Relaxed crystal structures

LiMgScTe3 (P6322), relaxed in r2SCAN+rVV10:
{"group": "P6_322", "cell": {"a": 7.203, "c": 6.796}, "sites": [["Mg", "2b", 0, 0, 0.25], ["Li", "2c", "1/3", "2/3", 0.25], ["Sc", "2d", "1/3", "2/3", 0.75], ["Te", "6g", 0.3353, 0, 0]]}

LiMgScTe3 (P-31m), relaxed in r2SCAN+rVV10:
{"group": "P-31m", "cell": {"a": 7.19, "c": 6.86}, "sites": [["Mg", "1a", 0, 0, 0], ["Mg", "1b", 0, 0, 0.5], ["Sc", "2c", "1/3", "2/3", 0], ["Li", "2d", "1/3", "2/3", 0.5], ["Te", "6k", 0.3359, 0, 0.2478]]}

LiYMgTe3 (P6322), relaxed in r2SCAN+rVV10:
{"group": "P6_322", "cell": {"a": 7.379, "c": 7.054}, "sites": [["Mg", "2b", 0, 0, 0.25], ["Li", "2c", "1/3", "2/3", 0.25], ["Y", "2d", "1/3", "2/3", 0.75], ["Te", "6g", 0.3251, 0, 0]]}

MgTe (P63/mmc), relaxed in r2SCAN+rVV10:
{"group": "P6_3/mmc", "cell": {"a": 4.193, "c": 13.666}, "sites": [["Mg", "4f", "1/3", "2/3", 0.1248], ["Te", "2a", 0, 0, 0], ["Te", "2d", "1/3", "2/3", 0.75]]}
